Relaxed point defects in HgIn2P4S12 (P2)

Each is one defect in a periodic cell, named by the atoms that it adds and removes. Nearby atoms may have rearranged, and its site needn't be the most stable one. Unless it was free, the lattice is the bulk crystal's, which may come from another functional.

P in place of one S atom (Hg3In6P13S35, charge -3), loosely relaxed in r2SCAN+rVV10:
57
Lattice="8.1387 0 -6.5361 0 10.6426 0 10.2749 0 6.6469" pbc="T T T"
P 8.07 0.131 -5.3
S 6.089 0.154 -4.888
S 9.011 1.837 -4.815
S 9.331 5.182 -4.835
S 9.077 9.263 -4.489
S 2.775 6.954 -2.223
S 5.168 4.961 -1.68
S 5.086 9.017 -1.664
S 11.216 1.623 -1.595
S 5.197 1.654 -1.623
S 8.247 3.597 -1.552
S 14.284 3.672 -1.634
S 11.094 5.268 -1.61
S 14.445 7.095 -1.599
S 14.15 10.584 -1.57
S 8.083 0.026 -1.521
S 8.193 7.017 -1.49
S 11.187 8.946 -1.536
S 1.935 10.583 -1.54
P 3.182 5.249 -1.28
P 15.3 5.313 -1.071
P 9.155 5.273 -0.996
P 6.125 10.625 -1.035
P 12.234 10.633 -1.019
In 12.271 3.368 0.006
In 0.062 3.563 -0.002
In 6.132 3.325 0.102
Hg 5.88 7.004 0.103
Hg 12.291 7.058 0.143
In 2.775 8.772 0.082
In 9.111 9.017 0.121
In 15.422 9.031 0.16
P 3.1 5.306 1.027
P 6.052 0.002 1.199
P 12.224 0.009 1.217
P 9.239 5.259 1.229
P 15.368 5.335 1.156
S 4.076 3.638 1.63
S 10.3 3.645 1.748
S 16.348 3.695 1.71
S 13.392 5.154 1.676
P 3.955 7.134 1.675
S 16.22 7.067 1.742
S 4.136 10.623 1.709
S 7.089 1.64 1.774
S 13.211 1.664 1.753
S 7.318 5.141 1.801
S 10.062 7.051 1.783
S 7.152 9.011 1.795
S 13.303 9.006 1.79
S 10.312 10.594 1.802
S 9.048 9.292 4.85
S 12.322 3.653 4.919
S 9.089 5.248 4.898
S 9.422 1.83 4.975
P 10.257 0.113 5.603
Hg 10.649 7.262 6.255

P in place of one S atom (Hg3In6P13S35, charge +2, atomic moments summing to 0.6 μB), relaxed in r2SCAN+rVV10:
57
Lattice="8.1387 0 -6.5361 0 10.6426 0 10.2749 0 6.6469" pbc="T T T"
P 8.135 0.01 -5.375
S 6.081 3.641 -4.875
P 9.098 5.295 -4.861
S 9.152 1.651 -4.835
S 9.238 9.001 -4.814
S 6.213 10.612 -4.821
S 5.16 1.643 -1.664
S 8.147 3.66 -1.661
S 2.186 7.079 -1.676
S 8.109 0.015 -1.64
S 14.244 0.004 -1.591
S 11.301 1.627 -1.637
S 14.287 3.665 -1.621
S 4.982 5.217 -1.639
S 11.112 5.215 -1.638
S 8.298 7.063 -1.633
S 14.445 7.073 -1.576
S 5.145 8.969 -1.645
S 11.267 8.961 -1.599
P 6.183 0.015 -1.085
P 3.025 5.297 -1.105
P 9.155 5.287 -1.078
P 12.31 -0.001 -1.039
P 15.291 5.294 -1.044
In 6.101 3.343 0.044
In 12.24 3.347 0.044
Hg 0.049 7.072 0.025
In 3.124 9.092 0.005
In 9.211 9.068 0.049
Hg 12.258 7.049 0.098
Hg 6.163 7.075 0.074
In 15.321 9.062 0.111
P 3.064 5.31 1.116
P 6.133 0.021 1.166
P 12.266 0.016 1.204
P 9.207 5.279 1.152
P 15.35 5.274 1.199
S 4.204 0.018 1.722
S 7.118 1.676 1.73
S 3.983 3.639 1.705
S 10.21 3.651 1.731
S 7.233 5.207 1.713
S 3.922 7.072 1.697
S 10.047 7.052 1.725
S 7.185 8.999 1.749
S 13.258 1.671 1.754
S 13.398 5.187 1.766
S 16.186 7.036 1.797
S 13.311 8.982 1.786
S 10.34 10.619 1.772
S 9.112 5.205 4.934
S 12.244 0.009 4.98
S 9.262 1.565 4.973
S 12.302 3.664 4.957
S 9.306 8.89 5.06
P 10.337 10.627 5.576
In 10.245 3.328 6.594

S in place of one Hg atom (Hg2In6P12S37, charge +2), loosely relaxed in r2SCAN+rVV10:
57
Lattice="8.1387 0 -6.5361 0 10.6426 0 10.2749 0 6.6469" pbc="T T T"
S 7.957 7.015 -6.334
P 8.061 10.589 -5.414
S 6.249 7.02 -4.978
S 6.15 3.541 -4.882
S 9.187 5.248 -4.877
S 9.048 8.814 -4.91
S 6.137 10.631 -4.876
S 9.158 1.502 -4.798
S 8.057 0.03 -1.657
S 14.178 0.133 -1.702
S 5.105 1.641 -1.68
S 5.148 8.928 -1.673
S 11.232 9.039 -1.669
S 11.246 1.728 -1.63
S 2.077 3.602 -1.618
S 8.221 3.673 -1.624
S 14.417 3.704 -1.586
S 4.985 5.25 -1.59
S 11.181 5.265 -1.56
S 2.07 7.02 -1.598
S 8.35 7.077 -1.617
S 14.457 7.101 -1.504
P 6.126 0.008 -1.107
P 12.248 0.076 -1.102
P 3.011 5.289 -1.056
P 9.19 5.313 -1.03
P 15.336 5.349 -0.975
In 0.081 3.248 0.015
In 6.105 3.354 -0.011
In 3.102 8.961 -0.043
In 9.187 9.106 0.022
In 15.252 9.246 -0.041
In 12.23 3.388 0.069
Hg 6.192 7.079 0.136
Hg 12.166 7.11 0.13
P 6.054 0.018 1.136
P 12.246 0.059 1.148
P 15.453 5.18 1.219
P 3.081 5.325 1.159
P 9.231 5.319 1.203
S 10.336 0.008 1.744
S 7.003 1.691 1.723
S 13.273 1.69 1.72
S 7.263 5.192 1.745
S 3.885 7.09 1.747
S 7.162 9.035 1.741
S 13.315 9.003 1.685
S 4.113 10.611 1.658
S 3.995 3.679 1.774
S 10.291 3.74 1.828
S 10.022 7.124 1.765
S 13.584 5.311 1.897
S 9.273 1.56 4.96
S 12.237 10.618 4.988
S 9.24 5.38 5.142
S 9.293 8.847 5.07
P 10.328 10.601 5.543

S in place of one Hg atom (Hg2In6P12S37, charge -2), loosely relaxed in r2SCAN+rVV10:
57
Lattice="8.1387 0 -6.5361 0 10.6426 0 10.2749 0 6.6469" pbc="T T T"
P 8.243 0.237 -5.549
S 9.265 1.864 -4.972
S 6.742 7.621 -4.982
S 9.21 9.188 -4.973
S 9.271 5.389 -4.884
S 6.105 3.57 -4.793
S 11.325 1.513 -1.751
S 5.213 1.647 -1.655
S 2.238 7.034 -1.711
S 8.328 7.008 -1.652
S 11.337 8.859 -1.67
S 5.153 8.974 -1.714
S 8.129 10.619 -1.723
S 14.305 10.552 -1.672
S 8.171 3.613 -1.625
S 2.116 3.681 -1.638
S 14.369 3.685 -1.582
S 11.139 5.189 -1.624
S 5.083 5.13 -1.507
S 14.452 7.069 -1.343
P 9.18 5.24 -1.081
P 3.078 5.322 -1.061
P 12.378 10.541 -1.142
P 6.205 10.628 -1.142
P 15.343 5.293 -0.868
In 2.951 9.019 -0.153
In 12.205 3.253 -0.114
In 9.257 8.982 -0.091
In 0.035 3.605 -0.005
In 6.111 3.332 0.116
Hg 6.08 7.052 0.086
In 15.712 9.122 0.082
Hg 12.356 6.979 0.317
P 9.222 5.211 1.145
P 6.154 10.599 1.097
P 12.327 10.573 1.089
P 3.067 5.342 1.163
P 15.161 5.039 1.359
S 16.571 0.392 1.582
S 13.24 1.618 1.622
S 7.249 8.944 1.644
S 4.235 10.54 1.623
S 10.395 10.495 1.643
S 7.153 1.594 1.699
S 10.172 3.54 1.66
S 10.071 6.993 1.713
S 3.926 7.136 1.677
S 13.455 8.985 1.709
S 4.105 3.722 1.774
S 13.171 4.811 1.757
S 7.285 5.177 1.753
S 15.331 6.794 2.406
S 9.447 1.876 4.848
S 9.428 9.155 4.828
S 12.346 0.148 4.862
S 9.133 5.403 5.148
P 10.396 0.191 5.392

S in place of one Hg atom (Hg2In6P12S37, charge +1, atomic moments summing to 0.7 μB), loosely relaxed in r2SCAN+rVV10:
57
Lattice="8.1387 0 -6.5361 0 10.6426 0 10.2749 0 6.6469" pbc="T T T"
In 8.361 3.283 -6.382
P 8.057 10.561 -5.455
S 8.995 8.791 -4.95
S 6.164 3.609 -4.829
S 9.148 1.446 -4.75
S 9.36 5.027 -4.683
S 14.126 0.165 -1.758
S 5.119 1.643 -1.679
S 5.086 8.93 -1.674
S 11.203 9.06 -1.682
S 8.028 10.626 -1.674
S 11.192 1.755 -1.598
S 2.121 3.604 -1.592
S 8.254 3.651 -1.579
S 14.416 3.697 -1.581
S 5.019 5.266 -1.584
S 2.079 6.982 -1.566
S 8.334 7.055 -1.6
S 11.191 5.277 -1.545
S 14.446 7.098 -1.546
P 12.216 0.101 -1.121
P 6.097 10.624 -1.119
P 3.048 5.28 -1.011
P 9.204 5.315 -1.006
P 15.308 5.354 -0.965
In 15.295 9.281 -0.147
In 6.156 3.335 -0.01
In 3 8.941 -0.035
In 9.171 9.089 0.019
In 12.255 3.402 0.08
Hg 12.188 7.129 0.123
Hg 6.113 7.039 0.169
S 18.047 6.968 0.259
P 12.246 0.058 1.124
P 6.046 10.626 1.119
P 3.142 5.237 1.221
P 15.417 5.194 1.236
P 9.257 5.323 1.227
S 16.417 7.061 1.623
S 13.34 9.017 1.624
S 10.338 0.007 1.729
S 7.057 1.618 1.701
S 13.276 1.68 1.712
S 7.14 8.979 1.708
S 4.11 10.576 1.65
S 16.4 10.612 1.725
S 4.217 3.643 1.759
S 10.325 3.745 1.84
S 7.311 5.162 1.78
S 3.883 7.058 1.774
S 10.048 7.133 1.77
S 13.53 5.284 1.887
S 9.19 9.13 4.795
S 12.218 0.01 4.976
S 9.333 1.78 5.045
S 9.217 5.421 5.187
P 10.286 0.064 5.487

S in place of one Hg atom (Hg2In6P12S37, charge -1, atomic moments summing to 0.7 μB), relaxed in r2SCAN+rVV10:
57
Lattice="8.1387 0 -6.5361 0 10.6426 0 10.2749 0 6.6469" pbc="T T T"
P 8.187 0.183 -5.499
S 6.244 0.308 -4.984
S 9.242 1.776 -4.913
S 9.291 5.294 -4.854
S 9.132 9.11 -4.89
S 6.161 3.514 -4.784
S 8.103 0 -1.696
S 14.225 0.029 -1.744
S 11.239 1.57 -1.687
S 5.179 1.653 -1.659
S 2.19 7.034 -1.692
S 11.318 8.897 -1.675
S 5.14 8.974 -1.702
S 8.196 3.622 -1.628
S 2.133 3.662 -1.643
S 5.064 5.194 -1.553
S 11.155 5.21 -1.622
S 8.328 7.024 -1.645
S 14.35 3.664 -1.533
S 14.454 7.046 -1.348
P 3.066 5.33 -1.071
P 9.195 5.26 -1.081
P 6.173 10.638 -1.13
P 12.307 10.598 -1.142
P 15.363 5.27 -0.87
In 12.208 3.293 -0.058
In 2.956 8.958 -0.091
In 9.247 9.014 -0.075
In 0.087 3.555 -0.009
In 15.553 9.312 -0.038
In 6.139 3.342 0.06
Hg 6.093 7.061 0.112
Hg 12.352 6.975 0.283
P 9.242 5.24 1.148
S 17.111 7.531 1.143
P 6.122 10.616 1.105
P 12.311 10.602 1.097
P 3.084 5.311 1.156
P 15.263 5.009 1.375
S 4.195 10.555 1.632
S 7.12 1.611 1.706
S 13.24 1.634 1.655
S 10.221 3.589 1.694
S 4.144 3.702 1.737
S 7.304 5.18 1.747
S 10.098 7.025 1.702
S 3.917 7.11 1.699
S 7.23 8.965 1.657
S 13.48 9.011 1.667
S 10.397 10.501 1.689
S 13.298 4.892 1.852
S 15.642 6.844 2.32
S 9.383 9.128 4.844
S 12.323 0.093 4.942
S 9.424 1.828 4.898
S 9.133 5.311 5.075
P 10.371 0.144 5.44

S in place of one In atom (Hg3In5P12S37, charge +1), loosely relaxed in r2SCAN+rVV10:
57
Lattice="8.1387 0 -6.5361 0 10.6426 0 10.2749 0 6.6469" pbc="T T T"
P 8.159 0.067 -5.36
S 6.106 3.641 -4.903
S 9.359 9.08 -4.907
S 9.098 1.734 -4.812
S 9.264 5.236 -4.837
S 6.24 10.545 -4.826
S 5.184 1.729 -1.705
S 5.007 5.237 -1.664
S 2.216 7.073 -1.719
S 8.051 10.562 -1.681
S 11.318 1.63 -1.646
S 8.171 3.639 -1.601
S 14.295 3.643 -1.599
S 11.113 5.22 -1.604
S 8.269 7.054 -1.573
S 14.504 7.054 -1.626
S 11.264 8.958 -1.611
S 4.937 9.076 -1.603
S 14.248 10.604 -1.589
S 2.133 10.63 -1.431
P 6.127 0.064 -1.152
P 3.04 5.324 -1.104
P 15.327 5.267 -1.058
P 9.156 5.283 -1.03
P 12.308 10.636 -1.048
Hg 0.131 7.017 -0.053
In 0.016 3.434 -0.011
In 6.114 3.435 0.031
S 3.066 9.279 0.023
In 12.264 3.362 0.062
Hg 6.003 7.031 0.09
Hg 12.278 7.034 0.093
In 9.206 8.979 0.054
In 15.347 8.976 0.074
P 3.092 5.326 1.137
P 6.086 10.631 1.061
P 12.25 0 1.189
P 9.216 5.27 1.195
P 15.393 5.281 1.168
S 4.012 10.637 1.461
S 10.246 3.646 1.742
S 4.075 3.675 1.693
S 16.279 7.055 1.707
S 7.076 8.985 1.708
S 10.309 10.599 1.728
S 6.849 1.648 1.831
S 13.224 1.649 1.777
S 7.261 5.165 1.76
S 13.438 5.215 1.75
S 3.915 7.076 1.754
S 10.037 7.06 1.765
S 13.309 8.978 1.762
S 9.564 1.637 4.839
S 9.143 5.156 4.91
S 12.335 3.669 4.986
S 9.348 8.972 4.973
P 10.335 10.625 5.611

S in place of one In atom (Hg3In5P12S37, charge -1), relaxed in r2SCAN+rVV10:
57
Lattice="8.1387 0 -6.5361 0 10.6426 0 10.2749 0 6.6469" pbc="T T T"
P 8.217 0.129 -5.484
S 9.684 9.271 -5.051
S 9.171 5.273 -4.973
S 8.978 1.859 -4.866
S 6.448 10.295 -4.696
S 2.347 7.01 -1.784
S 5.293 9.038 -1.832
S 11.281 1.588 -1.581
S 8.151 3.648 -1.619
S 14.249 3.636 -1.622
S 5.037 5.157 -1.591
S 11.104 5.169 -1.61
S 8.273 7.041 -1.632
S 14.414 7.037 -1.584
S 11.288 8.919 -1.602
S 8.165 0.167 -1.471
S 5.127 1.649 -1.499
S 14.244 10.619 -1.491
P 6.197 0.009 -1.055
P 3.042 5.245 -1.133
P 9.138 5.29 -1.061
P 15.273 5.261 -1.058
P 12.295 10.597 -0.999
Hg 0.323 7.132 -0.194
Hg 5.529 7.335 -0.002
In 9.15 8.93 -0.012
In 12.223 3.344 0.072
In 6.139 3.402 0.14
Hg 12.252 6.99 0.131
In 15.349 8.958 0.164
S 3.077 10.214 0.486
P 3.049 5.247 1.124
P 15.355 5.239 1.168
P 9.168 5.268 1.164
P 6.235 10.641 1.226
P 12.217 10.608 1.229
S 3.952 3.547 1.673
S 10.187 3.639 1.735
S 16.336 3.592 1.699
S 7.216 5.259 1.706
S 10.043 7.033 1.736
S 16.235 6.984 1.728
S 7.137 8.897 1.746
S 10.276 10.532 1.711
S 7.23 1.64 1.78
S 13.185 1.634 1.776
S 13.394 5.155 1.752
S 13.313 8.965 1.807
S 3.861 6.94 1.853
S 4.357 0.225 2.069
S 12.065 10.518 4.68
S 9.079 5.205 4.876
S 9.107 1.597 4.986
S 12.346 3.564 4.976
S 9.223 8.912 5.076
P 10.281 0.028 5.437
In 10.2 3.423 6.479

S in place of one In atom (Hg3In5P12S37, charge -3), loosely relaxed in r2SCAN+rVV10:
57
Lattice="8.1387 0 -6.5361 0 10.6426 0 10.2749 0 6.6469" pbc="T T T"
P 7.866 0.13 -5.506
S 9.35 5.31 -5.04
S 9.043 1.599 -4.855
S 6.183 3.652 -4.939
S 8.454 8.857 -4.784
S 10.38 9.044 -4.37
S 2.448 6.989 -1.853
S 5.364 1.677 -1.712
S 8.309 3.638 -1.687
S 5.121 5.124 -1.736
S 8.385 7 -1.675
S 8.256 10.623 -1.677
S 11.289 1.521 -1.585
S 14.371 3.599 -1.634
S 11.254 5.195 -1.601
S 14.462 7.012 -1.598
S 5.399 8.952 -1.635
S 14.253 10.599 -1.534
S 11.393 8.825 -1.426
P 3.193 5.199 -1.198
P 6.32 0.028 -1.085
P 9.26 5.282 -1.108
P 15.338 5.258 -1.071
P 12.338 10.567 -0.962
In 0.132 3.405 -0.071
In 12.253 3.322 -0.019
In 6.175 3.457 0.047
In 9.089 8.885 0.004
Hg 3.683 8.855 0.145
In 15.333 8.936 0.107
Hg 12.281 6.993 0.353
P 3.241 5.181 1.041
P 9.229 5.253 1.121
P 6.379 0.171 1.17
P 15.417 5.254 1.153
P 12.252 10.615 1.267
S 7.535 1.786 1.497
S 3.92 3.327 1.455
S 16.212 0.19 1.622
S 7.284 5.319 1.598
S 10.311 3.668 1.72
S 13.461 5.073 1.727
S 4.433 6.587 1.698
S 16.215 7.016 1.73
S 7.221 9.049 1.723
S 13.168 1.678 1.794
S 10.048 7.03 1.762
S 10.333 10.482 1.765
S 4.554 0.356 1.855
S 13.368 8.999 1.88
S 9.322 1.718 4.875
S 12.348 3.609 4.882
S 9.154 5.189 4.891
S 9.169 9.035 4.916
S 12.194 10.541 5.063
P 10.294 0.056 5.47
Hg 10.605 7.149 6.17

S in place of one In atom (Hg3In5P12S37, charge -2, atomic moments summing to 0.7 μB), loosely relaxed in r2SCAN+rVV10:
57
Lattice="8.1387 0 -6.5361 0 10.6426 0 10.2749 0 6.6469" pbc="T T T"
P 7.875 0.157 -5.429
S 9.352 5.359 -5.048
S 6.198 3.65 -4.935
S 9.051 1.635 -4.798
S 8.453 8.884 -4.701
S 10.344 9.036 -4.218
S 5.124 5.146 -1.765
S 2.463 7.03 -1.844
S 5.372 1.695 -1.736
S 8.323 3.639 -1.687
S 5.452 8.967 -1.701
S 8.299 0.043 -1.618
S 11.322 1.536 -1.628
S 14.356 3.58 -1.628
S 11.253 5.216 -1.594
S 8.358 7.006 -1.647
S 14.476 7.005 -1.604
S 14.262 10.587 -1.563
S 1.998 10.511 -1.489
S 11.387 8.833 -1.441
P 3.198 5.222 -1.227
P 6.338 0.043 -1.129
P 15.33 5.237 -1.08
P 9.259 5.294 -1.098
P 12.345 10.574 -0.988
In 0.121 3.395 -0.056
In 12.253 3.318 -0.009
In 6.202 3.483 -0.01
In 9.087 8.878 0.026
Hg 3.674 8.849 0.117
In 15.333 8.938 0.104
Hg 12.282 6.973 0.347
P 3.233 5.231 1.007
P 6.341 0.126 1.114
P 9.223 5.246 1.13
P 15.423 5.246 1.144
P 12.241 10.615 1.244
S 3.971 3.429 1.491
S 16.208 0.213 1.627
S 7.362 1.779 1.606
S 7.28 5.29 1.609
S 4.411 6.701 1.604
S 4.431 0.27 1.675
S 10.29 3.643 1.704
S 13.473 5.069 1.736
S 16.243 7.011 1.696
S 7.173 9.028 1.721
S 13.165 1.664 1.796
S 10.047 7.022 1.773
S 10.321 10.496 1.755
S 13.351 8.986 1.851
S 9.404 1.656 4.886
S 12.336 3.635 4.884
S 9.141 5.118 4.857
S 9.241 8.99 4.979
P 10.355 0.013 5.55
Hg 10.561 7.023 6.136

S in place of one In atom (Hg3In5P12S37, charge -4, atomic moments summing to 0.7 μB), loosely relaxed in r2SCAN+rVV10:
57
Lattice="8.1387 0 -6.5361 0 10.6426 0 10.2749 0 6.6469" pbc="T T T"
P 7.844 0.193 -5.476
S 6.203 3.672 -4.954
S 9.438 5.219 -4.948
S 9.02 1.668 -4.839
S 8.366 8.967 -4.697
S 10.331 9.057 -4.409
S 2.571 6.941 -1.971
S 5.374 1.662 -1.706
S 8.336 3.612 -1.664
S 5.195 5.076 -1.719
S 8.366 6.984 -1.654
S 11.258 1.524 -1.562
S 14.325 3.601 -1.631
S 11.249 5.198 -1.604
S 14.458 7.017 -1.606
S 5.385 8.943 -1.647
S 8.253 10.624 -1.631
S 14.223 10.587 -1.532
S 11.363 8.834 -1.441
P 3.256 5.194 -1.215
P 6.306 0.005 -1.075
P 15.335 5.248 -1.096
P 9.266 5.274 -1.098
P 12.312 10.567 -0.959
In 0.175 3.484 -0.076
In 12.26 3.318 -0.001
In 9.09 8.87 0.022
In 6.208 3.428 0.059
Hg 3.552 8.798 0.057
In 15.384 8.944 0.103
Hg 12.307 6.983 0.303
P 3.282 5.155 1.041
P 9.238 5.25 1.133
P 15.42 5.259 1.134
P 6.353 0.128 1.176
P 12.245 10.597 1.271
S 7.522 1.736 1.526
S 3.997 3.311 1.454
S 16.171 0.257 1.6
S 7.295 5.314 1.604
S 10.305 3.652 1.721
S 13.467 5.063 1.717
S 4.439 6.597 1.693
S 16.206 7.015 1.726
S 7.201 9.003 1.713
S 13.148 1.657 1.82
S 10.076 7.016 1.764
S 10.33 10.46 1.782
S 4.526 0.291 1.85
S 13.373 8.982 1.861
S 9.113 5.17 4.831
S 9.341 1.811 4.903
S 12.397 3.607 4.876
S 9.116 9.163 4.865
S 12.166 10.605 5.071
P 10.259 0.113 5.488
Hg 10.647 7.156 6.188

S in place of one P atom (Hg3In6P11S37, charge +3), loosely relaxed in r2SCAN+rVV10:
57
Lattice="8.1387 0 -6.5361 0 10.6426 0 10.2749 0 6.6469" pbc="T T T"
P 8.089 10.634 -5.532
S 9.114 1.641 -5.003
S 9.216 8.95 -5.01
S 6.201 10.594 -4.899
S 6.169 3.769 -4.698
S 9.236 5.128 -4.67
S 8.41 3.678 -1.759
S 8.421 7.1 -1.665
S 14.228 0.081 -1.611
S 5.132 1.604 -1.617
S 11.283 1.696 -1.625
S 5.055 5.213 -1.557
S 2.17 6.953 -1.614
S 14.484 7.034 -1.57
S 5.123 8.9 -1.56
S 11.292 8.997 -1.588
S 8.086 10.637 -1.643
S 14.433 3.621 -1.506
P 3.073 5.212 -1.485
S 2.169 3.5 -1.443
S 11.276 5.33 -1.442
P 12.301 0.056 -1.054
P 6.183 10.627 -1.051
P 9.276 5.357 -1.047
P 15.332 5.303 -0.946
In 6.478 3.25 -0.175
In 3.036 9.358 -0.126
In 15.295 9.073 0.005
In 18.101 3.216 0.056
In 12.271 3.355 0.093
Hg 6.305 7.168 0.094
In 9.265 9.082 0.064
Hg 18.236 7.123 0.197
Hg 12.255 7.149 0.321
P 6.113 0 1.201
P 12.248 0.073 1.193
P 9.208 5.296 1.178
P 15.36 5.34 1.293
S 7.163 5.174 1.569
S 10.313 0.051 1.731
S 7.017 1.707 1.77
S 13.255 1.703 1.784
S 10.159 3.659 1.775
S 13.395 5.183 1.817
S 3.046 5.256 1.815
S 9.945 7.077 1.831
S 7.21 9.023 1.794
S 13.323 9.053 1.781
S 4.18 10.534 1.774
S 4.064 3.645 1.933
S 16.122 7.148 1.853
S 3.848 7.009 1.974
S 12.147 0.069 4.792
S 9.152 1.592 4.849
S 9.229 8.932 4.863
S 9.219 5.241 5.095
P 10.221 10.624 5.404

S in place of one P atom (Hg3In6P11S37, charge -1), loosely relaxed in r2SCAN+rVV10:
57
Lattice="8.1387 0 -6.5361 0 10.6426 0 10.2749 0 6.6469" pbc="T T T"
Hg 8.201 6.959 -6.46
P 8.208 10.601 -5.292
S 8.748 5.122 -4.97
S 9.1 1.663 -4.783
S 6.267 10.519 -4.758
S 9.305 8.967 -4.717
S 4.902 4.995 -1.776
S 5.026 9.256 -1.771
S 8.085 3.724 -1.68
S 11.114 5.118 -1.705
S 8.513 7.133 -1.701
S 11.328 1.625 -1.585
S 5.315 1.795 -1.628
S 14.166 3.655 -1.631
S 2.329 7.135 -1.65
S 14.486 7.069 -1.623
S 11.233 8.993 -1.559
S 8.165 10.595 -1.597
S 1.996 3.685 -1.522
S 14.259 10.589 -1.506
P 6.237 0.119 -1.066
P 15.238 5.244 -1.056
P 3.009 5.319 -1.084
P 9.193 5.268 -1.099
Hg 6.13 7.061 -1.008
P 12.32 10.635 -0.979
Hg 12.267 7.025 -0.1
In 12.249 3.329 0.129
In 18.18 3.359 0.224
In 6.2 3.468 0.157
In 9.171 9.047 0.198
In 15.339 8.963 0.198
In 3.2 9.091 0.171
P 9.216 5.298 1.137
P 6.187 0.108 1.183
P 15.189 5.234 1.187
S 3.31 5.607 1.202
S 4.716 7.204 1.226
P 12.247 10.638 1.261
S 4.245 0.246 1.688
S 7.231 1.727 1.742
S 15.96 3.481 1.722
S 10.164 3.622 1.694
S 4.148 3.862 1.709
S 13.205 5.249 1.684
S 7.292 5.337 1.678
S 10.122 7.047 1.708
S 10.317 0.027 1.817
S 13.263 1.632 1.808
S 13.256 8.958 1.813
S 7.124 9.052 1.767
S 16.002 6.978 1.852
S 9.014 5.065 4.901
S 9.278 1.52 5.062
S 12.247 10.571 5.056
S 9.331 8.822 5.158
P 10.345 10.57 5.66

S in place of one P atom (Hg3In6P11S37, charge -3), loosely relaxed in r2SCAN+rVV10:
57
Lattice="8.1387 0 -6.5361 0 10.6426 0 10.2749 0 6.6469" pbc="T T T"
P 8.132 10.612 -5.369
S 9.235 5.231 -5.077
S 6.171 10.607 -4.899
S 9.044 1.639 -4.753
S 9.14 8.957 -4.802
S 10.891 4.251 -4.197
S 5.299 1.753 -1.778
S 4.952 5.116 -1.836
S 2.424 7.083 -1.821
S 5.16 9.121 -1.781
S 8.16 0.073 -1.628
S 8.301 3.747 -1.572
S 14.188 3.737 -1.606
S 2 10.621 -1.551
S 14.227 0.023 -1.514
S 11.292 1.695 -1.523
S 8.262 7.129 -1.459
S 14.373 7.11 -1.518
S 11.282 8.999 -1.49
S 11.167 5.484 -1.344
P 6.196 0.09 -1.139
P 12.303 0.042 -0.97
P 15.265 5.339 -1.031
P 3.05 5.222 -0.898
P 9.187 5.385 -0.896
Hg 5.966 6.991 -0.121
In 0.176 3.375 -0.048
In 6.097 3.545 -0.028
In 12.27 3.439 0.145
In 3.185 8.865 0.096
In 15.417 8.95 0.094
In 9.162 9.156 0.108
Hg 12.204 7.121 0.566
S 3.733 3.211 0.976
P 6.148 0.128 1.11
P 15.396 5.259 1.19
P 12.284 0.067 1.267
P 9.162 5.31 1.322
S 4.17 7.135 1.524
S 4.231 0.091 1.645
S 7.143 1.791 1.636
S 16.319 3.571 1.65
S 16.281 7.001 1.735
S 7.21 9.141 1.742
S 10.37 0.005 1.848
S 13.273 1.707 1.827
S 10.223 3.674 1.793
S 7.236 5.215 1.849
S 13.445 5.168 1.838
S 9.935 7.11 1.94
S 13.378 9.067 1.858
S 12.148 3.818 4.739
S 9.038 5.175 4.891
S 9.274 9.003 4.935
S 9.309 1.633 5.014
P 10.341 0.012 5.582
Hg 10.568 7.049 6.269

S in place of one P atom (Hg3In6P11S37, charge -2, atomic moments summing to 0.6 μB), loosely relaxed in r2SCAN+rVV10:
57
Lattice="8.1387 0 -6.5361 0 10.6426 0 10.2749 0 6.6469" pbc="T T T"
P 8.126 10.569 -5.396
S 9.297 5.185 -5.003
S 9.112 8.867 -4.876
S 6.177 10.59 -4.897
S 9.084 1.564 -4.76
S 10.969 4.316 -4.172
S 5.288 1.759 -1.773
S 4.955 5.115 -1.763
S 5.147 9.123 -1.78
S 2.39 7.083 -1.712
S 8.156 0.072 -1.634
S 8.341 3.747 -1.602
S 14.212 3.718 -1.608
S 1.989 10.632 -1.582
S 14.222 0.041 -1.524
S 11.288 1.706 -1.512
S 8.287 7.135 -1.483
S 14.387 7.105 -1.527
S 11.279 9.01 -1.48
S 11.194 5.49 -1.329
P 6.195 0.088 -1.147
P 12.303 0.054 -0.963
P 15.261 5.334 -1.028
P 9.207 5.393 -0.906
P 3.072 5.234 -0.784
In 6.191 3.502 -0.075
Hg 6.026 7.031 -0.142
In 0.152 3.335 0.009
In 3.165 8.891 0.082
In 15.379 8.97 0.09
In 9.161 9.161 0.117
In 12.299 3.435 0.154
Hg 12.208 7.134 0.56
S 3.704 3.311 0.885
P 6.114 0.113 1.1
P 15.418 5.265 1.194
P 12.275 0.069 1.277
P 9.167 5.307 1.316
S 4.133 7.045 1.425
S 4.183 0.101 1.629
S 7.094 1.78 1.649
S 16.34 3.577 1.682
S 16.334 7.004 1.709
S 7.162 9.123 1.735
S 13.267 1.707 1.847
S 10.246 3.69 1.798
S 7.223 5.191 1.81
S 10.357 0.009 1.854
S 13.474 5.185 1.854
S 9.923 7.111 1.938
S 13.366 9.062 1.872
S 12.131 3.877 4.837
S 9.053 5.155 4.909
S 9.221 9.048 4.899
S 9.31 1.66 5.022
P 10.333 0.021 5.555
Hg 10.445 7.053 6.192
